Relaxed structures from a DFT study of these cases:
- W on Ga's site with added H near the interface of amorphous Al2O3 on amorphous InGaZnO4
- W on Ga's site near the interface of amorphous Al2O3 on amorphous InGaZnO4

They can include metastable forms and reference structures, such as a clean host or a free molecule. Learned potentials proposed many of the starting structures, and made any amorphous part.

A periodic cell (Al52Ga19In20O158WZn20, charge +2, net moment 1 μB), relaxed in r2SCAN:
270
Lattice="11 0 0 0 11 0 0 0 25.6374" pbc="T T T"
Ga 8.31 3.753 0.311
O 7.615 9.454 0.281
O 0.289 9.893 0.266
Zn 6.981 0.262 0.475
In 2.599 3.921 0.517
Zn 3.581 0.538 0.56
O 5.689 7.249 0.793
Ga 5.712 5.31 1.067
O 8.974 5.329 1.105
In 10.959 6.102 1.138
In 9.447 9.04 1.139
O 5.901 3.23 1.174
In 3.529 7.471 1.176
O 1.38 7.698 1.188
O 3.862 5.361 1.395
O 3.424 9.775 1.456
O 3.125 2.145 1.608
O 9.083 2.632 1.589
Zn 10.996 2.836 1.649
O 0.475 0.921 1.769
Zn 1.55 9.654 1.811
O 5.921 0.311 2.129
O 0.932 4.432 2.212
Ga 5.941 2.083 2.544
O 9.803 7.475 2.618
O 8.975 10.421 2.699
O 6.391 5.556 2.874
Zn 8.511 5.804 2.962
In 4.653 9.956 3.133
Ga 10.543 0.229 3.183
O 4.163 7.837 3.325
Ga 2.972 1.881 3.397
Zn 8.922 2.797 3.5
O 0.639 9.671 3.58
O 7.217 1.983 3.875
O 4.692 2.574 3.865
Zn 4.986 4.611 3.91
O 1.295 6.679 3.895
Ga 1.43 4.787 3.96
Ga 10.967 7.92 4.005
O 3.22 0.179 4.088
O 9.271 4.508 4.249
In 6.092 7.334 4.151
O 1.774 2.82 4.364
O 6.229 9.422 4.384
In 7.711 10.925 4.404
O 10.096 1.423 4.481
O 3.246 5.057 4.619
Zn 3.041 7.048 4.771
O 7.947 6.902 4.962
Zn 1.98 10.071 4.98
Ga 5.795 2.312 5.492
O 6.105 4.162 5.512
Zn 0.134 2.663 5.618
O 0.761 4.597 5.782
O 8.986 10.069 5.839
In 8.127 4.933 5.884
O 10.821 7.991 5.864
O 5.053 6.734 5.966
O 6.807 0.925 6.114
O 2.634 8.544 6.094
In 2.785 3.785 6.28
O 4.21 2.166 6.589
Zn 10.995 6.103 6.59
In 8.698 8.157 6.594
O 1.043 10.563 6.657
In 10.06 0.298 7.125
In 4.666 8.356 7.088
Zn 2.859 0.737 7.15
O 1.546 2.329 7.227
O 9.8 2.413 7.158
Zn 5.587 5.225 7.294
O 9.21 6.212 7.338
O 4.391 10.369 7.447
W 1.172 8.747 7.555
O 7.404 4.255 7.726
O 1.43 6.869 7.734
O 6.898 8.702 7.691
In 6.484 10.853 7.847
O 3.914 4.408 7.964
O 10.421 8.694 8.447
O 8.478 0.22 8.538
In 8.111 2.476 8.538
Ga 4.408 2.63 8.531
O 6.079 1.866 8.71
In 0.238 2.988 8.774
Zn 8.334 5.473 9.007
O 2 9.597 8.963
O 3.398 1.003 9.157
O 6.09 6.017 9.151
O 4.436 8.255 9.184
O 10.955 0.908 9.286
Zn 2.009 6.001 9.293
Ga 4.01 10.073 9.442
O 9.464 3.824 9.643
In 6.494 8.129 9.753
Zn 1.678 0.435 9.921
O 1.63 4.07 9.936
O 5.848 10.384 9.963
Ga 10.094 7.849 10.111
O 8.36 7.088 10.218
Ga 4.896 5.234 10.31
O 4.505 3.392 10.352
In 9.389 0.164 10.516
O 0.419 6.674 10.461
Zn 6.053 1.349 10.623
O 3.341 6.253 10.616
O 7.968 1.728 10.658
Ga 2.833 3.12 11.148
O 9.858 9.299 11.283
O 2.016 1.523 11.473
O 3.401 9.457 11.569
In 9.164 3.032 11.717
Ga 4.198 7.537 11.724
In 1.067 5.328 11.864
O 5.524 5.931 11.951
Zn 7.59 6.372 12.045
O 5.889 8.467 11.984
O 5.139 1.239 12.274
Zn 5.074 10.323 12.347
O 10.079 0.979 12.397
O 0.01 3.56 12.389
O 8.206 4.66 12.491
O 2.773 4.253 12.582
Ga 0.861 1.312 12.872
Ga 9.827 8.969 13.135
O 8.31 7.83 13.232
Ga 2.3 9.123 13.158
Zn 4.396 4.931 13.348
O 3.279 7.424 13.307
O 0.558 8.269 13.406
Ga 5.956 2.024 13.681
O 7.826 2.183 13.707
O 0.268 5.634 13.744
O 1.558 10.785 13.688
Ga 6.679 8.465 13.798
O 5.893 3.84 13.955
Al 7.731 4.088 14.092
O 6.273 10.232 14.053
Al 10.982 3.951 14.218
O 0.642 2.257 14.411
O 9.542 10.016 14.616
Al 0.565 7.032 14.699
In 9.338 1.128 14.821
O 9.348 3.728 14.946
O 7.459 5.633 15.031
O 3.102 9.265 14.965
O 4.127 5.717 15.23
Al 3.643 7.544 15.212
O 5.692 7.636 15.198
O 5.349 1.481 15.371
Al 1.924 10.491 15.452
O 1.999 6.771 15.614
O 3.057 3.382 15.74
O 10.192 7.316 15.734
Al 6.201 10.955 15.672
Al 5.809 5.742 15.8
O 0.703 4.241 15.958
Al 2.468 5.048 16.008
Al 1.378 2.495 16.091
Al 8.606 6.551 16.094
O 7.838 0.353 16.232
Al 9.815 9.064 16.191
O 2.244 0.983 16.254
O 8.124 8.318 16.301
O 0.527 9.715 16.278
Al 4.586 2.783 16.378
O 10.482 1.88 16.604
O 5.71 4.153 16.736
Al 9.688 3.535 16.761
O 5.515 9.777 16.771
Al 6.482 8.252 16.929
O 8.89 5.162 17.205
O 3.938 7.692 17.241
O 7.998 2.84 17.318
O 6.646 6.424 17.348
Al 7.213 4.382 17.647
O 2.775 10.214 17.733
Al 7.867 1.166 17.807
O 2.499 5.235 17.782
O 4.291 1.978 17.902
Al 4.2 9.323 17.852
O 1.542 2.6 18.02
Al 1.045 9.639 17.983
Al 2.649 1.069 18.115
Al 2.72 6.897 18.294
O 10.136 9.14 18.359
O 10.315 3.549 18.514
O 1.358 7.992 18.482
O 6.446 0.539 18.638
Al 10.865 1.798 18.617
Al 1.157 4.325 18.63
O 6.709 8.526 18.705
O 0.849 0.213 18.796
O 9.288 0.839 18.787
O 0.121 5.781 18.839
Al 9.453 5.102 19.192
Al 7.191 6.827 19.162
Al 10.705 7.477 19.197
O 7.442 4.818 19.343
O 8.943 6.897 19.279
Al 5.107 1.562 19.459
O 4.545 9.369 19.646
Al 9.473 10.292 19.602
Al 6.365 9.997 19.797
O 3.33 0.946 19.871
O 3.424 6.771 19.917
O 1.874 4.258 20.323
O 0.448 1.925 20.414
O 5.986 2.852 20.434
O 5.929 6.438 20.366
O 7.996 10.146 20.482
Al 0.965 0.202 20.68
Al 6.142 4.671 20.803
Al 4.815 7.799 20.754
O 2.088 9.777 20.843
O 5.566 0.403 20.874
O 9.761 4.777 20.919
O 0.119 7.525 20.934
Al 3.753 10.534 20.912
Al 2.927 5.506 21.045
O 10.453 10.327 21.029
Al 1.28 3.013 21.458
O 6.17 8.822 21.483
O 4.362 4.628 21.647
Al 6.601 1.711 21.807
Al 0.026 5.848 21.78
Al 1.668 8.19 21.76
O 3.595 8.182 22.048
O 1.782 6.284 22.142
Al 7.596 9.629 22.123
O 8.282 2.377 22.235
O 7.2 4.894 22.304
Al 8.899 4.234 22.383
O 0.976 0.481 22.495
O 2.678 2.485 22.503
O 0.379 3.956 22.621
O 3.851 10.936 22.724
Al 10.607 10.236 22.838
Al 4.128 3.411 22.918
O 6.989 0.119 22.988
O 9.057 9.087 22.989
O 5.623 2.479 23.101
O 9.776 5.983 23.076
Al 2.45 0.86 23.268
O 0.764 8.859 23.275
Al 6.599 5.776 23.723
O 5.035 6.435 23.732
Al 4.128 7.889 23.684
Al 5.342 10.804 23.678
Al 8.74 1.751 23.844
Al 9.269 7.487 23.79
O 10.006 0.53 24.18
O 9.326 3.564 24.221
O 7.579 7.179 24.25
Al 0.123 3.902 24.329
O 5.353 9.126 24.28
O 4.068 3.498 24.696
O 2.81 7.997 24.814
O 2.131 0.51 24.924
Al 5.726 2.666 24.989
Al 1.044 8.385 25.018
O 5.202 0.836 25.129
O 7.516 1.968 25.136
O 6.712 4.63 25.113
O 1.027 5.109 25.225
O 10.275 7.652 25.255
Al 6.542 8.227 25.254
O 0.583 2.548 25.367
Al 0.443 0.715 25.499

A periodic cell (Al52Ga19In20O158WZn20, charge +2, net moment 1 μB), relaxed in r2SCAN:
270
Lattice="11 0 0 0 11 0 0 0 25.6374" pbc="T T T"
Ga 8.297 3.743 0.308
O 7.596 9.45 0.283
O 0.264 9.895 0.268
Zn 6.959 0.251 0.525
In 2.577 3.928 0.499
Zn 3.533 0.55 0.553
O 5.688 7.246 0.795
Ga 5.696 5.305 1.058
O 8.966 5.329 1.082
In 10.947 6.114 1.113
In 9.426 9.044 1.136
O 5.885 3.196 1.191
In 3.521 7.475 1.153
O 1.372 7.707 1.179
O 3.848 5.36 1.379
O 3.385 9.803 1.466
O 3.09 2.155 1.599
O 9.041 2.642 1.617
Zn 10.964 2.842 1.66
O 0.399 0.916 1.764
Zn 1.51 9.659 1.821
O 0.895 4.455 2.195
O 5.97 0.267 2.254
Ga 5.937 2.074 2.58
O 9.782 7.484 2.609
O 8.884 10.396 2.738
O 6.39 5.542 2.858
Zn 8.513 5.796 2.934
Ga 10.453 0.23 3.179
In 4.571 9.965 3.166
O 4.168 7.836 3.272
Ga 2.949 1.931 3.389
Zn 8.891 2.811 3.527
O 0.583 9.694 3.582
O 7.19 1.996 3.948
O 4.674 2.599 3.874
Zn 4.967 4.63 3.921
Ga 1.398 4.828 3.938
O 1.257 6.709 3.881
Ga 10.932 7.943 4.004
O 3.169 0.237 4.094
In 6.085 7.311 4.113
O 9.261 4.533 4.25
O 1.745 2.892 4.324
O 10.073 1.453 4.463
In 7.59 10.907 4.457
O 3.223 5.114 4.596
O 6.009 9.416 4.628
Zn 3.007 7.101 4.736
O 7.954 6.96 4.941
Zn 1.899 10.179 4.998
Ga 5.807 2.362 5.508
O 6.121 4.21 5.503
Zn 0.107 2.668 5.587
O 0.741 4.645 5.792
O 8.962 10.101 5.821
In 8.125 4.982 5.884
O 5.089 6.79 5.936
O 10.808 8.005 5.883
O 2.673 8.644 5.972
O 6.661 0.88 6.171
In 2.735 3.843 6.247
O 4.232 2.352 6.622
In 8.663 8.201 6.604
Zn 0.01 6.119 6.668
In 4.742 8.674 6.695
O 0.898 10.5 6.665
O 1.484 2.302 7.08
O 9.745 2.445 7.141
In 9.957 0.331 7.179
Zn 2.888 0.904 7.308
Zn 5.611 5.382 7.301
O 9.213 6.253 7.334
W 1.047 8.748 7.489
O 6.835 8.783 7.624
O 4.215 10.492 7.642
O 7.372 4.354 7.745
O 1.516 6.979 7.75
O 3.842 4.661 7.911
In 6.343 10.932 8.024
O 10.342 8.761 8.426
In 8.088 2.542 8.537
Ga 4.426 2.86 8.499
O 8.379 0.262 8.6
O 6.044 1.932 8.746
In 0.271 3.001 8.736
O 4.279 7.944 8.697
Zn 3.017 6.336 8.812
Zn 8.432 5.502 9.041
O 1.936 9.633 9.026
O 3.182 1.632 9.213
O 10.9 0.933 9.251
O 6.063 5.959 9.308
Ga 3.784 9.559 9.488
O 9.477 3.856 9.59
In 6.405 8.027 9.6
Zn 1.657 0.391 9.869
O 1.681 3.994 9.856
O 5.615 10.056 9.931
Ga 10.068 7.91 10.14
O 8.314 7.149 10.184
O 4.674 3.442 10.358
O 0.3 6.698 10.449
In 9.356 0.243 10.561
Ga 4.978 5.22 10.604
O 7.938 1.837 10.684
Zn 5.991 1.872 10.722
O 3.394 6.29 10.697
Ga 2.837 2.9 10.905
O 9.793 9.364 11.294
O 1.992 1.355 11.469
O 3.423 9.311 11.492
In 1.256 5.315 11.596
In 9.212 3.124 11.679
Ga 4.276 7.443 11.961
Zn 7.629 6.431 12.062
O 5.918 8.424 12.055
Zn 5.227 10.291 12.056
O 5.516 5.918 12.214
O 5.194 1.179 12.264
O 0.034 3.646 12.286
O 10.066 1.03 12.445
O 2.88 4.08 12.352
O 8.082 4.645 12.429
Ga 0.877 1.286 12.887
Ga 9.842 8.963 13.126
Ga 2.315 9.14 13.159
O 8.332 7.823 13.274
O 3.214 7.438 13.408
O 0.574 8.289 13.361
Zn 4.267 4.687 13.482
Ga 5.976 1.914 13.734
O 0.689 5.592 13.651
O 1.56 10.77 13.725
O 7.831 2.177 13.775
Ga 6.702 8.494 13.846
O 5.866 3.736 13.97
Al 0.074 4.004 14.1
Al 7.706 4.067 14.068
O 6.348 10.264 14.069
O 0.791 2.367 14.332
Al 0.667 7.015 14.608
O 9.555 10.001 14.608
In 9.315 1.093 14.818
O 9.413 3.863 14.831
O 7.421 5.606 15.017
O 3.143 9.291 14.991
O 4.105 5.723 15.243
O 5.705 7.641 15.23
Al 3.636 7.565 15.276
O 5.332 1.438 15.42
Al 1.949 10.482 15.488
O 10.22 7.279 15.57
O 3.06 3.413 15.729
O 1.988 6.823 15.713
Al 6.215 10.93 15.703
Al 5.79 5.758 15.816
O 0.676 4.26 15.986
Al 2.439 5.075 16.03
Al 8.658 6.514 15.978
Al 1.385 2.512 16.052
Al 9.85 9.015 16.131
O 7.852 0.326 16.255
O 2.242 0.998 16.252
O 8.173 8.258 16.302
O 0.536 9.689 16.286
Al 4.585 2.789 16.381
O 10.494 1.901 16.497
Al 9.769 3.602 16.664
O 5.711 4.151 16.733
O 5.545 9.753 16.802
Al 6.526 8.232 16.948
O 8.037 2.863 17.231
O 8.915 5.193 17.165
O 3.94 7.688 17.26
O 6.615 6.411 17.375
Al 7.243 4.395 17.602
O 2.773 10.212 17.715
Al 7.881 1.205 17.787
O 2.507 5.224 17.804
O 4.274 1.995 17.91
Al 4.201 9.32 17.85
O 1.532 2.6 18.008
Al 1.036 9.627 17.996
Al 2.64 1.074 18.108
Al 2.714 6.893 18.302
O 10.149 9.129 18.387
O 10.317 3.552 18.472
O 1.365 7.993 18.521
O 6.46 0.574 18.635
Al 10.87 1.812 18.608
Al 1.157 4.322 18.629
O 6.752 8.525 18.718
O 0.853 0.218 18.786
O 9.303 0.854 18.761
O 0.128 5.78 18.856
Al 9.457 5.09 19.184
Al 7.203 6.811 19.158
Al 10.7 7.476 19.22
O 7.46 4.793 19.32
O 8.949 6.879 19.307
Al 5.102 1.567 19.454
O 4.556 9.366 19.639
Al 9.471 10.304 19.589
Al 6.375 10.005 19.782
O 3.326 0.939 19.869
O 3.436 6.762 19.921
O 1.876 4.251 20.327
O 0.444 1.928 20.405
O 5.977 2.848 20.445
O 5.943 6.426 20.366
O 7.996 10.183 20.485
Al 0.967 0.203 20.669
Al 4.827 7.792 20.745
Al 6.15 4.661 20.791
O 2.091 9.778 20.847
O 5.561 0.397 20.87
O 9.765 4.755 20.915
Al 3.759 10.531 20.912
Al 2.933 5.498 21.045
O 0.113 7.52 20.956
O 10.454 10.33 21.018
Al 1.276 3.008 21.457
O 6.178 8.817 21.479
O 4.367 4.623 21.658
Al 6.592 1.701 21.804
Al 0.028 5.835 21.778
Al 1.669 8.186 21.758
O 3.602 8.182 22.041
O 1.787 6.277 22.143
Al 7.595 9.633 22.116
O 8.27 2.367 22.233
O 7.196 4.88 22.306
Al 8.895 4.219 22.376
O 0.966 0.487 22.485
O 2.674 2.479 22.503
O 0.372 3.943 22.624
O 3.851 10.936 22.735
Al 10.604 10.235 22.824
Al 4.128 3.397 22.918
O 6.988 0.117 22.997
O 9.055 9.083 22.98
O 5.611 2.445 23.117
O 9.775 5.969 23.076
Al 2.438 0.854 23.262
O 0.765 8.867 23.273
Al 6.593 5.763 23.722
Al 4.127 7.892 23.677
Al 5.341 10.808 23.693
Al 8.712 1.731 23.841
O 5.034 6.438 23.752
Al 9.265 7.479 23.776
O 9.993 0.526 24.175
O 9.306 3.551 24.221
O 7.578 7.166 24.249
Al 0.101 3.9 24.327
O 5.349 9.125 24.28
O 4.061 3.482 24.7
O 2.806 8.01 24.807
O 2.097 0.513 24.917
Al 5.714 2.648 25.005
Al 1.035 8.396 25.012
O 6.69 4.614 25.12
O 5.197 0.813 25.175
O 7.504 1.95 25.151
O 1.017 5.113 25.206
O 10.267 7.656 25.245
Al 6.535 8.215 25.244
O 0.557 2.555 25.379
Al 0.408 0.72 25.495

A periodic cell (Al52Ga19In20O158WZn20, charge +2, net moment 1 μB), relaxed in r2SCAN:
270
Lattice="11 0 0 0 11 0 0 0 25.6374" pbc="T T T"
O 7.554 9.369 0.248
O 0.254 9.847 0.241
Ga 8.222 3.652 0.434
Zn 6.956 0.178 0.478
Zn 3.496 0.513 0.534
In 2.512 3.844 0.513
O 5.593 7.207 0.766
Ga 5.636 5.276 1.027
In 10.881 6.035 1.134
In 3.424 7.378 1.148
In 9.412 8.95 1.057
O 5.912 3.099 1.218
O 8.901 5.251 1.163
O 1.295 7.644 1.174
O 3.795 5.276 1.364
O 3.29 9.744 1.371
O 3.124 2.103 1.622
Zn 10.905 2.803 1.744
O 0.418 0.877 1.79
O 8.992 2.578 1.773
Zn 1.439 9.591 1.848
O 5.929 0.12 2.233
O 0.882 4.415 2.219
O 8.898 10.444 2.461
Ga 5.84 1.95 2.584
O 9.71 7.427 2.594
O 6.302 5.492 2.803
Zn 8.431 5.709 3.028
In 4.365 9.892 3.112
Ga 10.42 0.192 3.156
O 3.974 7.774 3.242
Ga 2.89 1.862 3.409
O 0.472 9.628 3.581
Zn 8.807 2.747 3.703
O 7.127 1.731 3.949
O 4.638 2.427 3.927
Zn 4.916 4.465 3.851
O 1.21 6.65 3.941
In 7.428 10.618 3.944
O 2.946 0.129 4.031
Ga 1.409 4.76 3.98
Ga 10.853 7.866 3.993
In 5.878 7.195 4.067
O 1.675 2.824 4.312
O 9.183 4.473 4.386
O 5.865 9.322 4.476
O 10.11 1.341 4.56
O 3.234 5.049 4.595
Zn 2.906 7.086 4.824
O 7.734 6.857 4.916
Zn 1.626 10.316 5.098
O 6.221 4.107 5.252
O 8.664 9.939 5.448
Ga 6.014 2.295 5.539
Zn 0.296 2.636 5.705
O 10.589 7.857 5.834
O 0.823 4.604 5.867
O 4.737 7.051 5.908
In 7.909 4.947 5.982
O 2.393 8.759 6.073
In 2.866 4.006 6.42
O 7.355 1.428 6.529
In 8.536 8.111 6.473
In 4.589 9.026 6.49
In 9.506 0.471 6.552
Zn 10.845 6.016 6.608
O 4.802 0.002 6.659
O 4.533 2.659 6.736
O 0.451 10.396 6.668
O 9.938 2.497 7.162
O 1.803 2.356 7.301
Zn 3.398 1.141 7.407
O 9.034 6.114 7.354
W 0.923 8.741 7.534
O 6.941 8.809 7.637
O 1.382 6.916 7.659
Zn 4.887 6.532 7.794
O 7.038 4.171 7.937
In 6.534 10.952 7.915
O 3.892 4.913 8.021
Ga 5.263 3.493 8.288
O 10.267 8.563 8.401
O 8.617 0.18 8.509
In 8.158 2.422 8.508
O 4.403 8.385 8.544
O 6.049 1.847 8.833
In 0.286 3.034 8.762
O 1.794 9.341 8.931
Zn 8.228 5.445 9.071
O 3.451 0.419 9.207
Zn 2.166 6.095 9.242
O 6.138 6.231 9.321
O 9.417 3.852 9.608
O 0.029 1.162 9.655
In 6.646 8.264 9.69
Ga 3.936 9.735 9.715
Zn 1.746 0.575 9.887
O 1.692 4.18 9.887
O 5.852 10.222 9.972
O 4.669 3.573 10.233
Ga 10.124 7.825 10.155
O 8.415 7.088 10.282
O 0.536 6.742 10.432
In 9.448 0.167 10.521
Ga 4.994 5.367 10.516
O 3.551 6.544 10.533
Zn 5.988 1.434 10.653
O 7.98 1.667 10.681
Ga 2.958 3.227 10.998
O 9.935 9.304 11.292
O 2.208 1.643 11.485
O 3.492 9.37 11.565
In 9.173 3.019 11.679
In 1.055 5.325 11.807
Ga 4.343 7.509 11.953
Zn 7.681 6.408 12.103
O 5.976 8.482 12.105
O 5.573 5.952 12.171
O 5.167 1.221 12.312
O 0.011 3.583 12.355
O 2.884 4.402 12.404
Zn 5.235 10.319 12.365
O 10.129 0.993 12.515
O 8.193 4.64 12.471
Ga 0.953 1.398 12.814
Ga 9.887 8.996 13.147
Ga 2.325 9.123 13.182
O 8.396 7.83 13.291
O 3.269 7.434 13.4
O 0.601 8.282 13.433
Zn 4.376 4.862 13.478
O 1.627 10.82 13.634
Ga 5.987 1.998 13.725
O 7.84 2.187 13.729
O 0.375 5.638 13.739
Ga 6.782 8.48 13.901
O 5.903 3.81 14.001
Al 7.749 4.08 14.088
O 6.355 10.25 14.109
Al 0.028 3.967 14.199
O 0.819 2.355 14.361
O 9.562 10.002 14.638
Al 0.605 7.037 14.718
In 9.365 1.104 14.77
O 9.391 3.759 14.912
O 7.475 5.632 15.031
O 3.132 9.297 14.989
O 5.717 7.642 15.24
O 4.139 5.737 15.286
Al 3.655 7.569 15.279
O 5.366 1.472 15.411
Al 1.948 10.534 15.414
O 3.09 3.413 15.746
O 2.01 6.791 15.683
O 10.225 7.318 15.747
Al 6.235 10.962 15.723
Al 5.833 5.755 15.824
O 0.71 4.258 15.988
Al 1.418 2.513 16.076
Al 2.475 5.063 16.053
Al 8.638 6.551 16.076
O 7.878 0.351 16.246
Al 9.841 9.073 16.217
O 2.284 1 16.25
O 8.136 8.312 16.284
O 0.568 9.734 16.25
Al 4.612 2.797 16.392
O 10.522 1.883 16.537
Al 9.738 3.547 16.722
O 5.736 4.16 16.75
O 5.541 9.772 16.801
Al 6.506 8.247 16.951
O 8.92 5.167 17.194
O 8.036 2.849 17.293
O 3.946 7.698 17.268
O 6.664 6.42 17.367
Al 7.246 4.38 17.641
Al 7.888 1.182 17.802
O 2.517 5.222 17.825
O 2.812 10.238 17.752
O 4.311 2.004 17.918
Al 4.219 9.327 17.872
Al 1.09 9.659 17.948
O 1.56 2.598 18.015
Al 2.677 1.086 18.117
Al 2.718 6.896 18.31
O 10.124 9.154 18.296
O 10.339 3.549 18.489
O 1.366 8.011 18.458
O 6.464 0.552 18.639
Al 10.883 1.791 18.596
Al 1.159 4.312 18.648
O 6.723 8.518 18.723
O 0.857 0.205 18.779
O 9.306 0.842 18.771
O 0.143 5.798 18.835
Al 10.706 7.503 19.132
Al 9.468 5.109 19.15
Al 7.199 6.812 19.172
O 8.955 6.907 19.25
O 7.471 4.813 19.339
Al 5.126 1.57 19.468
Al 9.465 10.289 19.582
O 4.548 9.358 19.662
Al 6.365 9.992 19.802
O 3.344 0.963 19.874
O 3.411 6.747 19.935
O 0.426 1.902 20.383
O 1.816 4.225 20.365
O 5.937 6.414 20.379
O 6.01 2.841 20.459
O 7.995 10.148 20.485
Al 0.953 0.188 20.66
Al 6.178 4.65 20.824
Al 4.811 7.775 20.766
O 2.103 9.784 20.839
O 5.566 0.393 20.875
O 9.79 4.809 20.873
O 0.107 7.617 20.872
Al 3.76 10.555 20.908
O 10.447 10.306 21.008
Al 2.896 5.47 21.053
Al 1.169 2.987 21.49
O 6.163 8.804 21.485
O 4.342 4.603 21.663
Al 10.942 5.992 21.666
Al 1.668 8.209 21.747
Al 6.604 1.692 21.841
O 1.694 6.251 22.103
O 3.568 8.131 22.055
Al 7.579 9.621 22.125
O 8.296 2.334 22.27
O 7.259 4.835 22.309
Al 9.025 4.168 22.38
O 0.949 0.475 22.468
O 2.597 2.52 22.538
O 0.066 3.676 22.664
O 3.825 10.953 22.724
Al 10.591 10.227 22.826
Al 4.098 3.385 22.938
O 6.948 0.085 23.002
O 9.784 5.983 23.027
O 9.036 9.062 22.983
O 5.596 2.444 23.125
Al 2.407 0.868 23.258
O 0.75 8.849 23.257
Al 6.604 5.682 23.724
O 5.047 6.385 23.716
Al 4.098 7.815 23.686
Al 5.304 10.763 23.692
Al 9.225 7.451 23.768
Al 8.73 1.746 23.895
O 9.991 0.509 24.189
O 7.558 7.102 24.261
O 5.296 9.075 24.262
O 9.235 3.541 24.356
Al 0.029 3.824 24.389
O 4.024 3.423 24.721
O 2.754 7.894 24.788
O 2.066 0.516 24.903
Al 5.692 2.607 25.021
Al 1.003 8.337 25
O 6.626 4.545 25.137
O 5.173 0.767 25.17
O 7.491 1.883 25.184
O 0.966 5.06 25.198
O 10.244 7.59 25.216
Al 6.476 8.151 25.226
Al 0.393 0.678 25.526
O 0.521 2.517 25.46
